Relaxed crystal structures

YFe2Si2 (I4/mmm), relaxed in PBEsol:
{"group": "I4/mmm", "cell": {"a": 3.912, "c": 9.457}, "sites": [["Y", "2a", 0, 0, 0], ["Fe", "4d", 0, 0.5, 0.25], ["Si", "4e", 0, 0, 0.3659]]}

ZrFe2Si2 (Pbcm), relaxed in r2SCAN:
{"group": "Pbcm", "cell": {"a": 7.466, "b": 7.158, "c": 5.042}, "sites": [["Zr", "4d", 0.2477, 0.3984, 0.25], ["Fe", "4d", 0.1101, 0.0111, 0.25], ["Fe", "4c", 0.6128, 0.25, 0], ["Si", "4d", 0.4158, 0.0489, 0.25], ["Si", "4c", 0.9419, 0.25, 0]]}

ZrFe2Si2 (Pbcm), no spin, relaxed in r2SCAN:
{"group": "Pbcm", "cell": {"a": 7.387, "b": 6.933, "c": 5.066}, "sites": [["Zr", "4d", 0.2505, 0.4088, 0.25], ["Fe", "4d", 0.1133, 0.0114, 0.25], ["Fe", "4c", 0.6111, 0.25, 0], ["Si", "4d", 0.4165, 0.0479, 0.25], ["Si", "4c", 0.945, 0.25, 0]]}
